Relaxed structures: Fm-3m CoSi2(110) on P63/mmc MoTe2(0001)

6 cells of CoSi2(110) on 11 of MoTe2(0001), with [1-1-1] along [5-4-10]; the film is strained by +3.4% and −3.1% in the plane and −0.2% along its normal. The learned potential PET-MAD placed the film on the substrate, for up to three pairs of terminations. DFT then relaxed up to 6 Å on each side of the interface, with the rest of the substrate held and the rest of the film rigid, and the same atoms of each slab alone.

The interface (42 Co, 44 Mo, 84 Si and 88 Te atoms), relaxed in r2SCAN+rVV10:
258
Lattice="-1.7729 9.2123 0 -12.4104 -3.0708 0 0 0 51.84" pbc="T T F"
Te -10.642 -2.047 6.538
Te -12.415 1.024 6.538
Te -8.87 1.024 6.538
Te -5.324 1.024 6.538
Te -1.778 1.024 6.538
Te -10.642 4.094 6.538
Te -7.097 4.094 6.538
Te -3.551 4.094 6.538
Te -8.87 7.165 6.538
Te -5.324 7.165 6.538
Te -1.778 7.165 6.538
Mo -12.417 -1.023 8.328
Mo -8.872 -1.023 8.328
Mo -5.326 -1.023 8.328
Mo -10.644 2.048 8.328
Mo -7.099 2.048 8.328
Mo -3.553 2.048 8.328
Mo -12.417 5.119 8.328
Mo -8.872 5.119 8.328
Mo -5.326 5.119 8.328
Mo -1.78 5.119 8.328
Mo -3.553 8.19 8.328
Te -10.643 -2.047 10.121
Te -12.416 1.024 10.121
Te -8.87 1.023 10.121
Te -5.325 1.024 10.121
Te -1.779 1.024 10.121
Te -10.643 4.094 10.121
Te -7.098 4.094 10.121
Te -3.552 4.094 10.121
Te -8.87 7.165 10.121
Te -5.325 7.165 10.121
Te -1.779 7.165 10.121
Te -12.41 -1.024 13.599
Te -8.865 -1.024 13.599
Te -5.319 -1.024 13.599
Te -10.637 2.047 13.599
Te -7.092 2.047 13.599
Te -3.546 2.047 13.599
Te -12.41 5.118 13.599
Te -8.865 5.118 13.599
Te -5.319 5.118 13.599
Te -1.773 5.118 13.599
Te -3.546 8.189 13.599
Mo -10.637 -2.047 15.395
Mo -12.41 1.024 15.395
Mo -8.865 1.024 15.395
Mo -5.319 1.024 15.395
Mo -1.773 1.024 15.395
Mo -10.637 4.094 15.395
Mo -7.092 4.094 15.395
Mo -3.546 4.094 15.395
Mo -8.865 7.165 15.395
Mo -5.319 7.165 15.395
Mo -1.773 7.165 15.395
Te -12.41 -1.024 17.19
Te -8.865 -1.024 17.19
Te -5.319 -1.024 17.19
Te -10.637 2.047 17.19
Te -7.092 2.047 17.19
Te -3.546 2.047 17.19
Te -12.41 5.118 17.19
Te -8.865 5.118 17.19
Te -5.319 5.118 17.19
Te -1.773 5.118 17.19
Te -3.546 8.189 17.19
Te -10.637 -2.047 20.719
Te -12.41 1.024 20.719
Te -8.865 1.024 20.719
Te -5.319 1.024 20.719
Te -1.773 1.024 20.719
Te -10.637 4.094 20.719
Te -7.092 4.094 20.719
Te -3.546 4.094 20.719
Te -8.865 7.165 20.719
Te -5.319 7.165 20.719
Te -1.773 7.165 20.719
Mo -12.41 -1.024 22.514
Mo -8.865 -1.024 22.514
Mo -5.319 -1.024 22.514
Mo -10.637 2.047 22.514
Mo -7.092 2.047 22.514
Mo -3.546 2.047 22.514
Mo -12.41 5.118 22.514
Mo -8.865 5.118 22.514
Mo -5.319 5.118 22.514
Mo -1.773 5.118 22.514
Mo -3.546 8.189 22.514
Te -10.637 -2.047 24.31
Te -12.41 1.024 24.31
Te -8.865 1.024 24.31
Te -5.319 1.024 24.31
Te -1.773 1.024 24.31
Te -10.637 4.094 24.31
Te -7.092 4.094 24.31
Te -3.546 4.094 24.31
Te -8.865 7.165 24.31
Te -5.319 7.165 24.31
Te -1.773 7.165 24.31
Te -12.393 -1.032 27.735
Te -12.378 5.125 27.746
Te -1.761 5.117 27.715
Te -8.794 -1.016 27.847
Te -10.57 2.064 27.753
Te -3.574 2.051 27.772
Te -5.345 5.131 27.828
Te -3.565 8.193 27.77
Te -5.319 -1.014 27.891
Te -7.078 2.089 27.878
Te -8.838 5.171 27.888
Mo -10.632 -2.05 29.549
Mo -12.368 1.041 29.494
Mo -1.784 1.051 29.544
Mo -3.517 4.104 29.544
Mo -1.753 7.16 29.511
Mo -8.87 1.04 29.628
Mo -10.648 4.081 29.579
Mo -5.282 7.17 29.63
Mo -5.288 1.056 29.651
Mo -7.092 4.13 29.684
Mo -8.842 7.195 29.728
Te -12.424 -0.992 31.28
Te -12.44 5.097 31.32
Te -1.708 5.113 31.284
Te -3.474 8.206 31.334
Te -8.923 -1.004 31.416
Te -10.656 2.044 31.384
Te -7.084 2.062 31.441
Te -3.509 2.104 31.39
Te -5.232 5.129 31.413
Te -5.203 -0.966 31.495
Te -8.95 5.1 31.479
Co -4.511 -0.544 33.983
Co -7.067 2.111 33.954
Co -9.608 4.776 33.984
Co -0.874 3.648 34.131
Co -3.575 6.176 34.125
Co -10.543 -1.941 34.162
Si -6.751 -0.213 34.21
Si -11.056 0.294 34.23
Si -0.364 1.422 34.245
Si -4.872 1.723 34.197
Si -9.263 2.509 34.195
Si -3.084 3.946 34.244
Si -7.374 4.44 34.211
Si -11.836 5.041 34.207
Si -1.344 5.894 34.24
Si -5.84 6.394 34.217
Si -10.053 7.04 34.238
Si -4.066 8.403 34.21
Co -1.329 0.292 35.917
Co -10.152 1.421 35.942
Co -3.987 2.815 35.942
Co -12.792 3.938 35.922
Si -9.74 -0.917 36.024
Si -3.593 0.525 35.965
Si -7.9 1.121 35.982
Si -12.413 1.612 35.989
Si -1.726 2.618 35.993
Si -6.233 3.113 35.985
Si -10.53 3.713 35.967
Si -4.383 5.166 36.018
Si -8.853 5.716 36.001
Si -13.227 6.219 35.986
Si -2.667 7.221 35.978
Si -7.038 7.73 35.998
Co -7.506 -1.173 36.119
Co -6.616 5.413 36.112
Co -10.637 -1.962 37.861
Co -4.389 -0.443 37.865
Si -6.632 -0.147 37.922
Si -11.013 0.348 37.863
Si -0.473 1.346 37.856
Si -4.811 1.846 37.879
Co -7.065 2.117 37.868
Si -9.317 2.39 37.876
Co -0.86 3.651 37.85
Si -3.116 3.889 37.862
Si -7.487 4.385 37.921
Co -9.731 4.679 37.865
Si -11.983 4.951 37.869
Si -1.24 5.959 37.857
Co -3.486 6.199 37.859
Si -5.74 6.492 37.907
Si -10.156 6.956 37.908
Si -3.912 8.496 37.866
Co -7.505 -1.208 39.749
Si -9.756 -0.941 39.749
Co -1.3 0.327 39.749
Si -3.55 0.594 39.749
Si -7.914 1.081 39.749
Co -10.164 1.351 39.749
Si -12.415 1.618 39.749
Si -1.709 2.617 39.749
Co -3.959 2.886 39.749
Si -6.21 3.154 39.749
Si -10.574 3.64 39.749
Co -12.824 3.91 39.749
Si -4.368 5.176 39.749
Co -6.619 5.445 39.749
Si -8.869 5.713 39.749
Si -13.233 6.199 39.749
Si -2.664 7.248 39.749
Si -7.028 7.735 39.749
Co -10.609 -1.976 41.627
Co -4.404 -0.441 41.627
Si -6.655 -0.171 41.6
Si -11.016 0.315 41.599
Si -0.45 1.365 41.6
Si -4.81 1.85 41.599
Co -7.064 2.119 41.627
Si -9.315 2.388 41.6
Co -0.858 3.654 41.627
Si -3.109 3.924 41.6
Si -7.47 4.409 41.599
Co -9.723 4.677 41.627
Si -11.974 4.947 41.6
Si -1.264 5.944 41.599
Co -3.518 6.213 41.627
Si -5.769 6.482 41.6
Si -10.129 6.968 41.599
Si -3.924 8.504 41.599
Co -7.51 -1.207 43.481
Si -9.76 -0.947 43.489
Co -1.305 0.328 43.481
Si -3.555 0.589 43.489
Si -7.916 1.093 43.486
Co -10.169 1.351 43.481
Si -12.42 1.612 43.489
Si -1.711 2.628 43.486
Co -3.964 2.887 43.481
Si -6.214 3.148 43.489
Si -10.576 3.652 43.486
Co -12.829 3.911 43.481
Si -4.371 5.187 43.486
Co -6.624 5.446 43.481
Si -8.874 5.707 43.489
Si -13.235 6.211 43.486
Si -2.669 7.242 43.489
Si -7.03 7.746 43.486
Co -10.618 -1.972 45.33
Co -4.413 -0.437 45.33
Si -6.623 -0.109 45.264
Si -11.065 0.259 45.263
Si -0.418 1.427 45.264
Si -4.86 1.795 45.263
Co -7.072 2.122 45.33
Si -9.283 2.45 45.264
Co -0.867 3.657 45.33
Si -3.078 3.986 45.264
Si -7.52 4.354 45.263
Co -9.732 4.681 45.33
Si -11.942 5.009 45.264
Si -1.314 5.889 45.263
Co -3.527 6.216 45.33
Si -5.737 6.545 45.264
Si -10.179 6.913 45.263
Si -3.974 8.448 45.263

The strained slab of Fm-3m CoSi2(110) alone (42 Co and 84 Si atoms), relaxed in r2SCAN+rVV10:
126
Lattice="-1.7729 9.2123 0 -12.4104 -3.0708 0 0 0 25.6" pbc="T T F"
Co -10.605 -1.979 7.133
Co -4.399 -0.444 7.133
Co -7.059 2.115 7.133
Co -0.854 3.65 7.133
Co -9.718 4.674 7.133
Co -3.513 6.209 7.133
Si -6.656 -0.176 7.231
Si -11.007 0.312 7.231
Si -0.451 1.359 7.231
Si -4.802 1.847 7.231
Si -9.315 2.382 7.231
Si -3.11 3.918 7.231
Si -7.462 4.406 7.231
Si -11.974 4.942 7.231
Si -1.257 5.942 7.231
Si -5.769 6.477 7.231
Si -10.121 6.965 7.231
Si -3.916 8.501 7.231
Si -9.764 -0.964 9.023
Si -3.559 0.572 9.023
Si -7.898 1.1 9.024
Si -12.424 1.595 9.023
Si -1.693 2.635 9.024
Si -6.218 3.131 9.023
Si -10.558 3.659 9.024
Si -4.353 5.194 9.024
Si -8.878 5.689 9.023
Si -13.217 6.218 9.024
Si -2.673 7.225 9.023
Si -7.012 7.753 9.024
Co -7.502 -1.212 9.069
Co -1.297 0.324 9.069
Co -10.161 1.347 9.069
Co -3.956 2.883 9.069
Co -12.821 3.906 9.069
Co -6.615 5.442 9.069
Co -10.604 -1.979 10.914
Co -4.399 -0.444 10.914
Si -6.654 -0.173 10.928
Si -11.008 0.309 10.929
Si -0.449 1.362 10.928
Si -4.802 1.844 10.929
Co -7.058 2.115 10.914
Si -9.313 2.386 10.928
Co -0.853 3.651 10.914
Si -3.108 3.921 10.928
Si -7.462 4.403 10.929
Co -9.717 4.674 10.914
Si -11.973 4.945 10.928
Si -1.257 5.939 10.929
Co -3.512 6.21 10.914
Si -5.768 6.48 10.928
Si -10.121 6.962 10.929
Si -3.916 8.498 10.929
Co -7.501 -1.211 12.801
Si -9.751 -0.943 12.801
Co -1.296 0.325 12.801
Si -3.546 0.592 12.801
Si -7.91 1.079 12.801
Co -10.16 1.348 12.801
Si -12.411 1.616 12.801
Si -1.705 2.614 12.801
Co -3.955 2.884 12.801
Si -6.205 3.151 12.801
Si -10.569 3.638 12.801
Co -12.82 3.907 12.801
Si -4.364 5.173 12.801
Co -6.614 5.442 12.801
Si -8.865 5.71 12.801
Si -13.229 6.197 12.801
Si -2.66 7.245 12.801
Si -7.023 7.732 12.801
Co -10.605 -1.978 14.679
Co -4.4 -0.443 14.679
Si -6.651 -0.173 14.652
Si -11.011 0.312 14.651
Si -0.446 1.362 14.652
Si -4.806 1.848 14.651
Co -7.059 2.116 14.679
Si -9.31 2.386 14.652
Co -0.854 3.651 14.679
Si -3.105 3.921 14.652
Si -7.466 4.407 14.651
Co -9.719 4.675 14.679
Si -11.97 4.945 14.652
Si -1.26 5.942 14.651
Co -3.513 6.21 14.679
Si -5.765 6.48 14.652
Si -10.125 6.966 14.651
Si -3.92 8.501 14.651
Co -7.506 -1.21 16.533
Si -9.756 -0.949 16.54
Co -1.301 0.325 16.533
Si -3.551 0.586 16.54
Si -7.912 1.09 16.538
Co -10.165 1.349 16.533
Si -12.415 1.61 16.54
Si -1.707 2.625 16.538
Co -3.96 2.884 16.533
Si -6.21 3.145 16.54
Si -10.572 3.649 16.538
Co -12.825 3.908 16.533
Si -4.366 5.184 16.538
Co -6.619 5.443 16.533
Si -8.87 5.704 16.54
Si -13.231 6.208 16.538
Si -2.664 7.24 16.54
Si -7.026 7.743 16.538
Si -6.619 -0.111 18.316
Si -11.061 0.257 18.314
Si -0.414 1.424 18.316
Si -4.856 1.792 18.314
Si -9.279 2.448 18.316
Si -3.073 3.983 18.316
Si -7.515 4.351 18.314
Si -11.938 5.007 18.316
Si -1.31 5.886 18.314
Si -5.733 6.542 18.316
Si -10.175 6.91 18.314
Si -3.97 8.445 18.314
Co -10.614 -1.975 18.382
Co -4.409 -0.44 18.382
Co -7.068 2.119 18.382
Co -0.863 3.655 18.382
Co -9.728 4.678 18.382
Co -3.522 6.214 18.382
